Relaxed crystal structures

Mo2SBr2 (Cmcm), relaxed in r2SCAN+rVV10:
{"group": "Cmcm", "cell": {"a": 17.408, "b": 6.618, "c": 11.976}, "sites": [["Mo", "8f", 0, 0.2451, 0.0611], ["Mo", "16h", 0.0757, 0.4155, 0.601], ["S", "4c", 0, 0.4107, 0.25], ["S", "8f", 0, 0.1165, 0.6284], ["Br", "8g", 0.1804, 0.7038, 0.25], ["Br", "16h", 0.1511, 0.2443, 0.0647]]}

Y2SiBr2 (P-3m1), relaxed in r2SCAN+rVV10:
{"group": "P-3m1", "cell": {"a": 4.103, "c": 9.819}, "sites": [["Si", "1a", 0, 0, 0], ["Y", "2d", "1/3", "2/3", 0.162], ["Br", "2d", "2/3", "1/3", 0.3407]]}

Y2CBr2 (P-3m1), relaxed in r2SCAN+rVV10:
{"group": "P-3m1", "cell": {"a": 3.75, "c": 9.727}, "sites": [["C", "1a", 0, 0, 0], ["Y", "2d", "1/3", "2/3", 0.137], ["Br", "2d", "2/3", "1/3", 0.3342]]}

MoO2Br2 (Cc), relaxed in r2SCAN+rVV10:
{"group": "Cc", "cell": {"a": 15.43, "b": 3.91, "c": 7.65, "beta": 104.21}, "sites": [["Mo", "4a", 0, 0.0686, 0.03], ["O", "4a", 0, 0.5073, 0.0103], ["O", "4a", 0, 0.0111, 0.2558], ["Br", "4a", 0.1611, 0.9805, 0.0668], ["Br", "4a", 0.8389, 0.9802, 0.9074]]}

W2SBr2 (Cmcm), relaxed in r2SCAN+rVV10:
{"group": "Cmcm", "cell": {"a": 17.484, "b": 6.612, "c": 12.019}, "sites": [["W", "8f", 0, 0.2444, 0.0608], ["W", "16h", 0.0756, 0.4163, 0.601], ["S", "4c", 0, 0.409, 0.25], ["S", "8f", 0, 0.1146, 0.6296], ["Br", "8g", 0.1803, 0.6999, 0.25], ["Br", "16h", 0.1519, 0.2421, 0.0645]]}

HgP2Br2 (P21), relaxed in r2SCAN+rVV10:
{"group": "P2_1", "cell": {"a": 6.627, "b": 4.517, "c": 18.552, "beta": 94.56}, "sites": [["P", "2a", 0.8853, 0.084, 0.0544], ["P", "2a", 0.3897, 0.087, 0.0581], ["P", "2a", 0.1365, 0.4088, 0.0591], ["P", "2a", 0.6392, 0.413, 0.0557], ["Br", "2a", 0.4646, 0.506, 0.2411], ["Br", "2a", 0.9709, 1.0025, 0.2412], ["Hg", "2a", 0.771, 0.5035, 0.329], ["Hg", "2a", 0.2714, 1.0043, 0.332], ["Br", "2a", 0.0749, 0.5038, 0.4186], ["Br", "2a", 0.5796, 1.0045, 0.4191]]}

GeP2Br2 (P21), relaxed in r2SCAN+rVV10:
{"group": "P2_1", "cell": {"a": 6.693, "b": 4.399, "c": 18.288, "beta": 90.8}, "sites": [["P", "2a", 0.8773, 0.2475, 0.0582], ["P", "2a", 0.3772, 0.2453, 0.0579], ["P", "2a", 0.1274, 0.5787, 0.0574], ["P", "2a", 0.627, 0.579, 0.0578], ["Br", "2a", 0.37, 0.4921, 0.2433], ["Br", "2a", 0.8705, 0.8704, 0.242], ["Ge", "2a", 0.7192, 0.4842, 0.3304], ["Ge", "2a", 0.2173, 0.882, 0.3305], ["Br", "2a", 0.0683, 0.4917, 0.4182], ["Br", "2a", 0.5686, 0.8741, 0.4177]]}

CaP2Br2 (P21), relaxed in r2SCAN+rVV10:
{"group": "P2_1", "cell": {"a": 6.823, "b": 4.339, "c": 18.661, "beta": 87.79}, "sites": [["P", "2a", 0.868, 0.081, 0.0543], ["P", "2a", 0.3701, 0.0845, 0.0577], ["P", "2a", 0.117, 0.4162, 0.0591], ["P", "2a", 0.6209, 0.4189, 0.0559], ["Br", "2a", 0.4082, 0.4954, 0.2439], ["Br", "2a", 0.9099, 0.9941, 0.2442], ["Ca", "2a", 0.744, 0.4943, 0.3298], ["Ca", "2a", 0.2442, 0.9952, 0.3301], ["Br", "2a", 0.0787, 0.495, 0.4159], ["Br", "2a", 0.5793, 0.9945, 0.4158]]}

Sn2SeBr2 (P-3m1), relaxed in r2SCAN+rVV10:
{"group": "P-3m1", "cell": {"a": 4.265, "c": 9.839}, "sites": [["Se", "1a", 0, 0, 0], ["Sn", "2d", "1/3", "2/3", 0.1766], ["Br", "2d", "2/3", "1/3", 0.3484]]}

Pb2SeBr2 (P-3m1), relaxed in r2SCAN+rVV10:
{"group": "P-3m1", "cell": {"a": 4.371, "c": 9.844}, "sites": [["Se", "1a", 0, 0, 0], ["Pb", "2d", "1/3", "2/3", 0.1802], ["Br", "2d", "2/3", "1/3", 0.3512]]}

Sn2SeBr2 (Pmn21), relaxed in r2SCAN+rVV10:
{"group": "Pmn2_1", "cell": {"a": 4.23, "b": 16.425, "c": 4.466}, "sites": [["Sn", "2a", 0, 0.0887, -0.3572], ["Se", "2a", 0, 0.9251, 0.5566], ["Br", "2a", 0, 0.2819, 0.0462], ["Sn", "2a", 0, 0.7216, 0], ["Br", "2a", 0, 0.5702, 1.0344]]}

Ge2SeBr2 (Pmn21), relaxed in r2SCAN+rVV10:
{"group": "Pmn2_1", "cell": {"a": 3.932, "b": 16.141, "c": 4.397}, "sites": [["Ge", "2a", 0, 0.0814, 0.65], ["Se", "2a", 0, 0.9285, 0.536], ["Br", "2a", 0, 0.2742, 0.0445], ["Ge", "2a", 0, 0.7191, -0.0376], ["Br", "2a", 0, 0.576, 0.0109]]}
